Relaxed surfaces of TiGeAl2 (I4/mmm)

Miller indices refer to the conventional cell with roughly a = 3.8 Å, c = 8.8 Å. A slab's termination, or an adsorbate's site, needn't be the most stable one. Unless it was free, the lattice is the bulk crystal's, which may come from another functional.

A (112) slab (8 Al, 4 Ge and 4 Ti atoms), relaxed in RPBE:
16
Lattice="5.189 0 0 0 5.4073 0 0 0 21.623" pbc="T T F"
Ge 4.983 2.704 7
Al 2.543 1.33 7.304
Al 2.543 4.078 7.304
Ti 5.075 0 7.454
Ge 3.681 0 9.635
Al 1.133 1.367 9.622
Al 1.133 4.04 9.622
Ti 3.742 2.704 9.659
Ti 2.41 0 11.964
Al 5.018 1.336 12.001
Ge 2.471 2.704 11.988
Al 5.018 4.071 12.001
Ti 1.077 2.704 14.169
Al 3.609 1.374 14.319
Al 3.609 4.033 14.319
Ge 1.169 0 14.623

A (112) slab with H added as an adsorbate (16 Al, 8 Ge, 1 H and 8 Ti atoms), relaxed in RPBE with the first 16 atoms held:
33
Lattice="5.189 5.4073 0 -5.189 5.4073 0 0 0 21.623" pbc="T T F"
Ge -0.206 2.704 5.75
Ge -0.206 8.111 5.75
Al -2.646 4.078 6.054
Al 2.543 4.078 6.054
Al -2.646 6.737 6.054
Al 2.543 6.737 6.054
Ti -0.114 5.407 6.204
Ti 5.075 5.407 6.204
Al 1.133 1.367 8.372
Ti -1.447 2.704 8.409
Al 1.133 4.04 8.372
Ge -1.508 5.407 8.385
Ge 3.681 5.407 8.385
Al 1.133 6.775 8.372
Ti -1.447 8.111 8.409
Al 1.133 9.447 8.372
Ge 2.461 2.7 10.709
Al -0.176 4.072 10.744
Ti -2.774 5.407 10.687
Ti 2.415 5.407 10.726
Al -0.176 6.742 10.744
Ge 2.461 8.114 10.709
Al -0.177 1.333 10.792
Al -0.177 9.481 10.792
Ti 1.084 2.698 12.89
Ti 1.084 8.117 12.89
Al -1.565 4.013 13.078
Al 3.575 4.05 13.116
Al -1.565 6.801 13.078
Al 3.575 6.765 13.116
Ge -3.894 5.407 13.333
Ge 1.01 5.407 13.27
H 3.69 5.407 14.257

A (112) slab with H added as an adsorbate (16 Al, 8 Ge, 1 H and 8 Ti atoms), relaxed in RPBE with the first 16 atoms held:
33
Lattice="5.189 5.4073 0 -5.189 5.4073 0 0 0 21.623" pbc="T T F"
Ge -0.206 2.704 5.75
Ge -0.206 8.111 5.75
Al -2.646 4.078 6.054
Al 2.543 4.078 6.054
Al -2.646 6.737 6.054
Al 2.543 6.737 6.054
Ti -0.114 5.407 6.204
Ti 5.075 5.407 6.204
Al 1.133 1.367 8.372
Ti -1.447 2.704 8.409
Al 1.133 4.04 8.372
Ge -1.508 5.407 8.385
Ge 3.681 5.407 8.385
Al 1.133 6.775 8.372
Ti -1.447 8.111 8.409
Al 1.133 9.447 8.372
Ge 2.48 2.704 10.74
Ti -2.785 5.419 10.723
Ti 2.404 5.396 10.723
Al -0.171 6.753 10.71
Ge 2.487 8.111 10.742
Al -0.171 9.469 10.71
Al -0.187 1.331 10.765
Al -0.187 4.076 10.765
Ti 1.076 2.704 12.921
Ti 1.038 8.111 12.891
Al -1.613 4.025 13.116
Al 3.681 4.07 13.062
Al -1.508 6.745 13.062
Al 3.576 6.79 13.116
Ge -4.023 5.395 13.367
Ge 1.166 5.42 13.367
H -2.543 8.111 13.926

A (112) slab with H added as an adsorbate (16 Al, 8 Ge, 1 H and 8 Ti atoms), relaxed in RPBE with the first 16 atoms held:
33
Lattice="5.189 5.4073 0 -5.189 5.4073 0 0 0 21.623" pbc="T T F"
Ge -0.206 2.704 5.75
Ge -0.206 8.111 5.75
Al -2.646 4.078 6.054
Al 2.543 4.078 6.054
Al -2.646 6.737 6.054
Al 2.543 6.737 6.054
Ti -0.114 5.407 6.204
Ti 5.075 5.407 6.204
Al 1.133 1.367 8.372
Ti -1.447 2.704 8.409
Al 1.133 4.04 8.372
Ge -1.508 5.407 8.385
Ge 3.681 5.407 8.385
Al 1.133 6.775 8.372
Ti -1.447 8.111 8.409
Al 1.133 9.447 8.372
Al -0.178 1.334 10.718
Ge 2.467 2.698 10.736
Al -0.169 4.054 10.709
Ti -2.78 5.394 10.749
Ti 2.398 5.401 10.708
Ge 2.463 8.106 10.744
Al -0.193 9.463 10.73
Al -0.179 6.733 10.763
Ti 1.026 2.751 12.896
Ti 1.094 8.18 12.947
Al 3.603 6.785 13.046
Al 3.563 4.028 13.071
Al -1.52 4.059 13.061
Al -1.616 6.791 13.097
Ge -4.288 5.498 13.255
Ge 1.185 5.457 13.403
H -2.893 3.591 14.133

A (112) slab with N added as an adsorbate (16 Al, 8 Ge, 1 N and 8 Ti atoms), relaxed in RPBE with the first 16 atoms held:
33
Lattice="5.189 5.4073 0 -5.189 5.4073 0 0 0 21.623" pbc="T T F"
Ge -0.206 2.704 5.75
Ge -0.206 8.111 5.75
Al -2.646 4.078 6.054
Al 2.543 4.078 6.054
Al -2.646 6.737 6.054
Al 2.543 6.737 6.054
Ti -0.114 5.407 6.204
Ti 5.075 5.407 6.204
Al 1.133 1.367 8.372
Ti -1.447 2.704 8.409
Al 1.133 4.04 8.372
Ge -1.508 5.407 8.385
Ge 3.681 5.407 8.385
Al 1.133 6.775 8.372
Ti -1.447 8.111 8.409
Al 1.133 9.447 8.372
Al -0.198 1.317 10.743
Ge 2.453 2.702 10.689
Al -0.199 4.088 10.742
Ti -2.781 5.423 10.738
Ti 2.408 5.388 10.739
Al -0.187 6.763 10.728
Ge 2.49 8.109 10.726
Al -0.187 9.457 10.729
Ti 1.088 8.109 12.873
Ti 1.281 2.702 13.003
Al -1.641 4.009 13.132
Al 3.722 4.144 13.094
Al -1.466 6.666 13.094
Al 3.548 6.802 13.132
Ge -4.12 5.336 13.329
Ge 1.072 5.475 13.33
N -2.3 8.108 13.98

A (112) slab with N added as an adsorbate (16 Al, 8 Ge, 1 N and 8 Ti atoms), relaxed in RPBE with the first 16 atoms held:
33
Lattice="5.189 5.4073 0 -5.189 5.4073 0 0 0 21.623" pbc="T T F"
Ge -0.206 2.704 5.75
Ge -0.206 8.111 5.75
Al -2.646 4.078 6.054
Al 2.543 4.078 6.054
Al -2.646 6.737 6.054
Al 2.543 6.737 6.054
Ti -0.114 5.407 6.204
Ti 5.075 5.407 6.204
Al 1.133 1.367 8.372
Ti -1.447 2.704 8.409
Al 1.133 4.04 8.372
Ge -1.508 5.407 8.385
Ge 3.681 5.407 8.385
Al 1.133 6.775 8.372
Ti -1.447 8.111 8.409
Al 1.133 9.447 8.372
Ti -2.77 5.412 10.702
Ti 2.419 5.408 10.702
Al -0.18 6.752 10.738
Al -0.18 9.475 10.737
Al -0.18 1.334 10.761
Ge 2.461 2.706 10.765
Al -0.18 4.08 10.759
Ge 2.521 8.114 10.773
Ti 1.012 8.115 12.866
Ti 0.913 2.708 13.038
Al 3.642 4.05 13.089
Al -1.549 6.775 13.09
Al -1.674 4.079 13.201
Al 3.511 6.745 13.204
Ge -3.961 5.354 13.385
Ge 1.224 5.469 13.384
N -0.669 2.708 14.022
